Relaxed structures from a DFT study of PCl3 adsorbed on bare Cu(111)

They can include metastable forms and reference structures, such as a clean host or a free molecule. Learned potentials proposed many of the starting structures, and made any amorphous part.

A slab (Cl3Cu64P), relaxed in r2SCAN+rVV10 with the first 32 atoms held:
68
Lattice="10.07 0 0 -5.035 8.7209 0 0 0 27" pbc="T T F"
Cu 0 1.454 5
Cu 2.518 1.454 5
Cu 5.035 1.454 5
Cu 7.553 1.454 5
Cu -1.259 3.634 5
Cu 1.259 3.634 5
Cu 3.776 3.634 5
Cu 6.294 3.634 5
Cu -2.518 5.814 5
Cu 0 5.814 5
Cu 2.518 5.814 5
Cu 5.035 5.814 5
Cu -3.776 7.994 5
Cu -1.259 7.994 5
Cu 1.259 7.994 5
Cu 3.776 7.994 5
Cu 1.259 0.727 7.056
Cu 3.776 0.727 7.056
Cu 6.294 0.727 7.056
Cu 8.811 0.727 7.056
Cu 0 2.907 7.056
Cu 2.518 2.907 7.056
Cu 5.035 2.907 7.056
Cu 7.553 2.907 7.056
Cu -1.259 5.087 7.056
Cu 1.259 5.087 7.056
Cu 3.776 5.087 7.056
Cu 6.294 5.087 7.056
Cu -2.518 7.267 7.056
Cu 0 7.267 7.056
Cu 2.518 7.267 7.056
Cu 5.035 7.267 7.056
Cu 2.482 0.023 9.099
Cu 4.996 0.03 9.111
Cu 7.513 0.022 9.097
Cu 10.033 0.023 9.095
Cu 1.221 2.204 9.093
Cu 3.747 2.196 9.111
Cu 6.247 2.2 9.111
Cu 8.775 2.204 9.09
Cu -0.039 4.382 9.093
Cu 2.477 4.382 9.089
Cu 4.999 4.379 9.099
Cu 7.516 4.383 9.094
Cu -1.296 6.559 9.09
Cu 1.22 6.562 9.093
Cu 3.738 6.561 9.096
Cu 6.257 6.562 9.098
Cu -0.051 1.482 11.125
Cu 2.444 1.482 11.124
Cu 7.525 1.485 11.114
Cu -1.304 3.664 11.125
Cu 1.205 3.666 11.124
Cu 3.714 3.683 11.116
Cu 6.256 3.682 11.123
Cu -2.567 5.844 11.127
Cu -0.051 5.838 11.125
Cu 2.468 5.841 11.125
Cu 4.985 5.849 11.127
Cu -3.831 8.02 11.127
Cu -1.319 8.003 11.114
Cu 1.219 8.002 11.123
Cu 3.733 8.02 11.125
Cu 4.984 1.483 11.188
P 5.01 1.474 13.37
Cl 6.28 0.149 14.314
Cl 3.241 1.046 14.341
Cl 5.536 3.228 14.322

A slab (Cl3Cu64P), relaxed in r2SCAN+rVV10 with the first 32 atoms held:
68
Lattice="10.07 0 0 -5.035 8.7209 0 0 0 27" pbc="T T F"
Cu 0 1.454 5
Cu 2.518 1.454 5
Cu 5.035 1.454 5
Cu 7.553 1.454 5
Cu -1.259 3.634 5
Cu 1.259 3.634 5
Cu 3.776 3.634 5
Cu 6.294 3.634 5
Cu -2.518 5.814 5
Cu 0 5.814 5
Cu 2.518 5.814 5
Cu 5.035 5.814 5
Cu -3.776 7.994 5
Cu -1.259 7.994 5
Cu 1.259 7.994 5
Cu 3.776 7.994 5
Cu 1.259 0.727 7.056
Cu 3.776 0.727 7.056
Cu 6.294 0.727 7.056
Cu 8.811 0.727 7.056
Cu 0 2.907 7.056
Cu 2.518 2.907 7.056
Cu 5.035 2.907 7.056
Cu 7.553 2.907 7.056
Cu -1.259 5.087 7.056
Cu 1.259 5.087 7.056
Cu 3.776 5.087 7.056
Cu 6.294 5.087 7.056
Cu -2.518 7.267 7.056
Cu 0 7.267 7.056
Cu 2.518 7.267 7.056
Cu 5.035 7.267 7.056
Cu 2.487 0.016 9.112
Cu 4.988 0.019 9.111
Cu 7.516 0.024 9.089
Cu 10.033 0.023 9.094
Cu 1.219 2.201 9.089
Cu 3.74 2.2 9.098
Cu 6.257 2.203 9.094
Cu 8.773 2.202 9.091
Cu -0.039 4.382 9.094
Cu 2.48 4.381 9.096
Cu 4.998 4.382 9.099
Cu 7.515 4.379 9.09
Cu -1.297 6.571 9.111
Cu 1.219 6.562 9.097
Cu 3.739 6.563 9.096
Cu 6.257 6.565 9.099
Cu -0.054 1.486 11.121
Cu 2.458 1.505 11.114
Cu 4.995 1.504 11.123
Cu 7.507 1.484 11.123
Cu -1.31 3.657 11.123
Cu 1.21 3.66 11.126
Cu 3.726 3.669 11.13
Cu 6.244 3.664 11.129
Cu -2.581 5.824 11.113
Cu -0.037 5.822 11.124
Cu 2.474 5.84 11.127
Cu 4.98 5.839 11.129
Cu -3.851 8.021 11.126
Cu 1.233 8.021 11.113
Cu 3.724 8.023 11.126
Cu -1.309 8.023 11.187
P -1.306 8.015 13.368
Cl 4.698 0.842 14.328
Cl -0.451 6.398 14.322
Cl -3.137 8.082 14.318

A slab (Cl3Cu64P), relaxed in r2SCAN+rVV10 with the first 32 atoms held:
68
Lattice="10.07 0 0 -5.035 8.7209 0 0 0 27" pbc="T T F"
Cu 0 1.454 5
Cu 2.518 1.454 5
Cu 5.035 1.454 5
Cu 7.553 1.454 5
Cu -1.259 3.634 5
Cu 1.259 3.634 5
Cu 3.776 3.634 5
Cu 6.294 3.634 5
Cu -2.518 5.814 5
Cu 0 5.814 5
Cu 2.518 5.814 5
Cu 5.035 5.814 5
Cu -3.776 7.994 5
Cu -1.259 7.994 5
Cu 1.259 7.994 5
Cu 3.776 7.994 5
Cu 1.259 0.727 7.056
Cu 3.776 0.727 7.056
Cu 6.294 0.727 7.056
Cu 8.811 0.727 7.056
Cu 0 2.907 7.056
Cu 2.518 2.907 7.056
Cu 5.035 2.907 7.056
Cu 7.553 2.907 7.056
Cu -1.259 5.087 7.056
Cu 1.259 5.087 7.056
Cu 3.776 5.087 7.056
Cu 6.294 5.087 7.056
Cu -2.518 7.267 7.056
Cu 0 7.267 7.056
Cu 2.518 7.267 7.056
Cu 5.035 7.267 7.056
Cu 2.479 0.021 9.094
Cu 4.996 0.019 9.098
Cu 7.518 0.023 9.09
Cu 10.032 0.022 9.091
Cu 1.22 2.2 9.089
Cu 3.738 2.201 9.096
Cu 6.257 2.202 9.099
Cu 8.774 2.2 9.095
Cu -0.04 4.391 9.111
Cu 2.479 4.384 9.097
Cu 4.998 4.383 9.096
Cu 7.518 4.382 9.098
Cu -1.288 6.559 9.112
Cu 1.214 6.559 9.111
Cu 3.738 6.564 9.094
Cu 6.255 6.564 9.089
Cu -0.049 1.477 11.124
Cu 2.467 1.484 11.126
Cu 4.986 1.488 11.129
Cu 7.502 1.481 11.128
Cu -1.322 3.643 11.123
Cu 1.222 3.642 11.113
Cu 3.733 3.658 11.127
Cu 6.238 3.659 11.129
Cu -2.592 5.84 11.114
Cu 2.492 5.842 11.124
Cu 4.988 5.843 11.126
Cu -3.831 8.024 11.122
Cu -1.319 8.045 11.126
Cu 1.219 8.043 11.113
Cu 3.73 8.026 11.124
Cu -0.05 5.843 11.187
P -0.04 5.838 13.368
Cl -0.99 4.275 14.323
Cl 1.79 5.792 14.32
Cl -0.918 7.441 14.325

A slab (Cl3Cu64P), relaxed in r2SCAN+rVV10 with the first 32 atoms held:
68
Lattice="10.07 0 0 -5.035 8.7209 0 0 0 27" pbc="T T F"
Cu 0 1.454 5
Cu 2.518 1.454 5
Cu 5.035 1.454 5
Cu 7.553 1.454 5
Cu -1.259 3.634 5
Cu 1.259 3.634 5
Cu 3.776 3.634 5
Cu 6.294 3.634 5
Cu -2.518 5.814 5
Cu 0 5.814 5
Cu 2.518 5.814 5
Cu 5.035 5.814 5
Cu -3.776 7.994 5
Cu -1.259 7.994 5
Cu 1.259 7.994 5
Cu 3.776 7.994 5
Cu 1.259 0.727 7.056
Cu 3.776 0.727 7.056
Cu 6.294 0.727 7.056
Cu 8.811 0.727 7.056
Cu 0 2.907 7.056
Cu 2.518 2.907 7.056
Cu 5.035 2.907 7.056
Cu 7.553 2.907 7.056
Cu -1.259 5.087 7.056
Cu 1.259 5.087 7.056
Cu 3.776 5.087 7.056
Cu 6.294 5.087 7.056
Cu -2.518 7.267 7.056
Cu 0 7.267 7.056
Cu 2.518 7.267 7.056
Cu 5.035 7.267 7.056
Cu -1.266 2.211 9.049
Cu 2.484 0.015 9.123
Cu 4.984 0.017 9.122
Cu 7.525 0.022 9.08
Cu 1.258 2.194 9.122
Cu 3.784 2.172 9.141
Cu 6.258 2.187 9.101
Cu -2.54 4.401 9.104
Cu -0.002 4.366 9.078
Cu 2.514 4.365 9.127
Cu 5 4.369 9.105
Cu 1.233 6.52 9.068
Cu -1.268 6.553 9.124
Cu 3.727 6.57 9.134
Cu 6.273 6.562 9.096
Cu 5.006 8.711 9.129
Cu -0.032 1.487 11.105
Cu 7.607 1.612 11.086
Cu 1.219 3.609 11.145
Cu -1.284 3.681 11.068
Cu 6.282 3.689 11.095
Cu -0.061 5.796 11.123
Cu 4.981 5.846 11.088
Cu 1.169 7.9 11.051
Cu 2.49 1.462 11.156
Cu 3.813 3.652 11.161
Cu -2.577 5.806 11.167
Cu 2.517 5.825 11.197
Cu -3.884 8.034 11.177
Cu -1.281 8.015 11.157
Cu 5.159 1.414 11.333
Cu 3.678 8.058 11.254
P 7.118 0.255 12.691
Cl 3.648 2.23 13.015
Cl 1.138 5.027 12.99
Cl -2.557 7.294 12.983

A slab (Cl3Cu64P), relaxed in rev-vdW-DF2 with the first 32 atoms held:
68
Lattice="10.204 0 0 -5.102 8.8369 0 0 0 27.3591" pbc="T T F"
Cu 0 1.473 5.066
Cu 2.551 1.473 5.066
Cu 5.102 1.473 5.066
Cu 7.653 1.473 5.066
Cu -1.276 3.682 5.066
Cu 1.276 3.682 5.066
Cu 3.826 3.682 5.066
Cu 6.378 3.682 5.066
Cu -2.551 5.891 5.066
Cu 0 5.891 5.066
Cu 2.551 5.891 5.066
Cu 5.102 5.891 5.066
Cu -3.826 8.1 5.066
Cu -1.276 8.1 5.066
Cu 1.276 8.1 5.066
Cu 3.826 8.1 5.066
Cu 1.276 0.737 7.15
Cu 3.826 0.737 7.15
Cu 6.378 0.737 7.15
Cu 8.928 0.737 7.15
Cu 0 2.946 7.15
Cu 2.551 2.946 7.15
Cu 5.102 2.946 7.15
Cu 7.653 2.946 7.15
Cu -1.276 5.155 7.15
Cu 1.276 5.155 7.15
Cu 3.826 5.155 7.15
Cu 6.378 5.155 7.15
Cu -2.551 7.364 7.15
Cu 0 7.364 7.15
Cu 2.552 7.364 7.15
Cu 5.102 7.364 7.15
Cu 2.514 0.019 9.211
Cu 5.067 0.02 9.214
Cu 7.618 0.02 9.217
Cu 10.169 0.017 9.208
Cu 1.24 2.239 9.23
Cu 3.79 2.229 9.214
Cu 6.343 2.231 9.214
Cu 8.894 2.231 9.216
Cu -0.028 4.433 9.231
Cu 2.506 4.436 9.23
Cu 5.068 4.441 9.208
Cu 7.617 4.44 9.212
Cu -1.313 6.647 9.207
Cu 1.242 6.647 9.215
Cu 3.793 6.649 9.212
Cu 6.341 6.648 9.21
Cu -0.057 1.481 11.259
Cu 2.519 1.478 11.267
Cu 5.063 1.496 11.276
Cu 7.603 1.496 11.277
Cu -1.345 3.706 11.269
Cu 1.23 3.708 11.334
Cu 3.804 3.707 11.26
Cu 6.33 3.708 11.274
Cu -2.599 5.921 11.271
Cu -0.054 5.939 11.261
Cu 2.516 5.938 11.267
Cu 5.061 5.919 11.273
Cu -3.872 8.122 11.272
Cu -1.32 8.124 11.274
Cu 1.23 8.133 11.278
Cu 3.782 8.128 11.277
P 1.231 3.701 13.563
Cl 2.145 2.094 14.527
Cl -0.622 3.713 14.52
Cl 2.162 5.297 14.531

A slab (Cl3Cu64P), relaxed in vdW-DF2 with the first 32 atoms held:
68
Lattice="10.6168 0 0 -5.3084 9.1944 0 0 0 28.4661" pbc="T T F"
Cu 0 1.533 5.271
Cu 2.655 1.533 5.271
Cu 5.308 1.533 5.271
Cu 7.963 1.533 5.271
Cu -1.327 3.831 5.271
Cu 1.327 3.831 5.271
Cu 3.981 3.831 5.271
Cu 6.636 3.831 5.271
Cu -2.655 6.13 5.271
Cu 0 6.13 5.271
Cu 2.655 6.13 5.271
Cu 5.308 6.13 5.271
Cu -3.981 8.428 5.271
Cu -1.327 8.428 5.271
Cu 1.327 8.428 5.271
Cu 3.981 8.428 5.271
Cu 1.327 0.766 7.439
Cu 3.981 0.766 7.439
Cu 6.636 0.766 7.439
Cu 9.289 0.766 7.439
Cu 0 3.065 7.439
Cu 2.655 3.065 7.439
Cu 5.308 3.065 7.439
Cu 7.963 3.065 7.439
Cu -1.327 5.363 7.439
Cu 1.327 5.363 7.439
Cu 3.981 5.363 7.439
Cu 6.636 5.363 7.439
Cu -2.655 7.662 7.439
Cu 0 7.662 7.439
Cu 2.655 7.662 7.439
Cu 5.308 7.662 7.439
Cu 2.626 0.013 9.579
Cu 5.282 0.014 9.585
Cu 7.937 0.015 9.586
Cu 10.593 0.012 9.576
Cu 1.3 2.33 9.612
Cu 3.956 2.313 9.58
Cu 6.61 2.314 9.585
Cu 9.263 2.313 9.581
Cu -0.012 4.604 9.612
Cu 2.613 4.606 9.612
Cu 5.284 4.615 9.576
Cu 7.936 4.615 9.579
Cu -1.356 6.91 9.576
Cu 1.302 6.912 9.581
Cu 3.959 6.911 9.579
Cu 6.609 6.911 9.582
Cu -0.042 1.529 11.714
Cu 2.643 1.525 11.716
Cu 5.286 1.546 11.739
Cu 7.93 1.546 11.74
Cu -1.383 3.844 11.716
Cu 3.98 3.844 11.713
Cu 6.606 3.848 11.739
Cu -2.685 6.149 11.735
Cu 5.285 6.147 11.736
Cu -0.038 6.17 11.714
Cu 2.638 6.17 11.716
Cu -4.009 8.44 11.736
Cu -1.355 8.442 11.738
Cu 3.955 8.445 11.739
Cu 1.299 8.451 11.741
Cu 1.3 3.847 11.862
P 1.3 3.846 14.301
Cl 2.154 2.148 15.257
Cl -0.595 3.958 15.257
Cl 2.345 5.432 15.256

A slab (Cl3Cu64P), relaxed in rev-vdW-DF2 with the first 32 atoms held:
68
Lattice="10.204 0 0 -5.102 8.8369 0 0 0 27.3591" pbc="T T F"
Cu 0 1.473 5.066
Cu 2.551 1.473 5.066
Cu 5.102 1.473 5.066
Cu 7.653 1.473 5.066
Cu -1.276 3.682 5.066
Cu 1.276 3.682 5.066
Cu 3.826 3.682 5.066
Cu 6.378 3.682 5.066
Cu -2.551 5.891 5.066
Cu 0 5.891 5.066
Cu 2.551 5.891 5.066
Cu 5.102 5.891 5.066
Cu -3.826 8.1 5.066
Cu -1.276 8.1 5.066
Cu 1.276 8.1 5.066
Cu 3.826 8.1 5.066
Cu 1.276 0.737 7.15
Cu 3.826 0.737 7.15
Cu 6.378 0.737 7.15
Cu 8.928 0.737 7.15
Cu 0 2.946 7.15
Cu 2.551 2.946 7.15
Cu 5.102 2.946 7.15
Cu 7.653 2.946 7.15
Cu -1.276 5.155 7.15
Cu 1.276 5.155 7.15
Cu 3.826 5.155 7.15
Cu 6.378 5.155 7.15
Cu -2.551 7.364 7.15
Cu 0 7.364 7.15
Cu 2.552 7.364 7.15
Cu 5.102 7.364 7.15
Cu 2.52 0.014 9.242
Cu 5.052 0.016 9.241
Cu 7.628 0.021 9.198
Cu -1.281 2.239 9.167
Cu 1.277 2.223 9.241
Cu 6.344 2.213 9.22
Cu 0.001 4.423 9.196
Cu 2.549 4.421 9.246
Cu 5.069 4.425 9.222
Cu -2.571 4.46 9.22
Cu -1.284 6.639 9.243
Cu 1.251 6.606 9.186
Cu 6.359 6.649 9.215
Cu 5.075 8.825 9.248
Cu 3.837 2.2 9.26
Cu 3.778 6.656 9.252
Cu 7.712 1.634 11.234
Cu -1.297 3.729 11.213
Cu 6.368 3.736 11.241
Cu 5.05 5.922 11.234
Cu 1.186 8 11.196
Cu -0.028 1.506 11.252
Cu 2.525 1.479 11.298
Cu 1.239 3.655 11.288
Cu 3.867 3.7 11.303
Cu -2.609 5.879 11.311
Cu -0.06 5.873 11.266
Cu 2.556 5.902 11.339
Cu -3.936 8.14 11.321
Cu -1.294 8.121 11.299
Cu 3.729 8.164 11.404
Cu 5.234 1.429 11.478
P 7.211 0.255 12.845
Cl 1.16 5.095 13.146
Cl -2.588 7.392 13.14
Cl 3.707 2.254 13.17

A slab (Cl3Cu64P), relaxed in vdW-DF2 with the first 32 atoms held:
68
Lattice="10.6168 0 0 -5.3084 9.1944 0 0 0 28.4661" pbc="T T F"
Cu 0 1.533 5.271
Cu 2.655 1.533 5.271
Cu 5.308 1.533 5.271
Cu 7.963 1.533 5.271
Cu -1.327 3.831 5.271
Cu 1.327 3.831 5.271
Cu 3.981 3.831 5.271
Cu 6.636 3.831 5.271
Cu -2.655 6.13 5.271
Cu 0 6.13 5.271
Cu 2.655 6.13 5.271
Cu 5.308 6.13 5.271
Cu -3.981 8.428 5.271
Cu -1.327 8.428 5.271
Cu 1.327 8.428 5.271
Cu 3.981 8.428 5.271
Cu 1.327 0.766 7.439
Cu 3.981 0.766 7.439
Cu 6.636 0.766 7.439
Cu 9.289 0.766 7.439
Cu 0 3.065 7.439
Cu 2.655 3.065 7.439
Cu 5.308 3.065 7.439
Cu 7.963 3.065 7.439
Cu -1.327 5.363 7.439
Cu 1.327 5.363 7.439
Cu 3.981 5.363 7.439
Cu 6.636 5.363 7.439
Cu -2.655 7.662 7.439
Cu 0 7.662 7.439
Cu 2.655 7.662 7.439
Cu 5.308 7.662 7.439
Cu 2.663 0.012 9.619
Cu 5.289 0.01 9.629
Cu 7.946 0.019 9.576
Cu 1.332 2.315 9.609
Cu 4.004 2.279 9.606
Cu 6.622 2.282 9.598
Cu 9.269 2.304 9.552
Cu -2.667 4.638 9.59
Cu 0.011 4.602 9.566
Cu 2.659 4.598 9.626
Cu 5.296 4.568 9.585
Cu -3.97 6.914 9.581
Cu -1.319 6.905 9.633
Cu 1.319 6.893 9.593
Cu 3.946 6.913 9.614
Cu 5.306 9.162 9.607
Cu -1.347 3.846 11.65
Cu 2.621 1.544 11.713
Cu -0.014 1.55 11.696
Cu 1.277 3.773 11.74
Cu 4.055 3.834 11.722
Cu 6.649 3.837 11.692
Cu -0.037 6.121 11.715
Cu 5.3 6.119 11.662
Cu 1.293 8.372 11.73
Cu -1.258 8.485 11.742
Cu 8.016 1.658 11.772
Cu -2.682 6.063 11.78
Cu 2.719 6.13 11.795
Cu 3.971 8.44 11.831
Cu -4.065 8.46 11.768
Cu 5.884 1.229 13.23
P 7.833 0.105 13.468
Cl -2.632 7.693 13.65
Cl 3.942 2.309 13.727
Cl 1.296 5.276 13.669
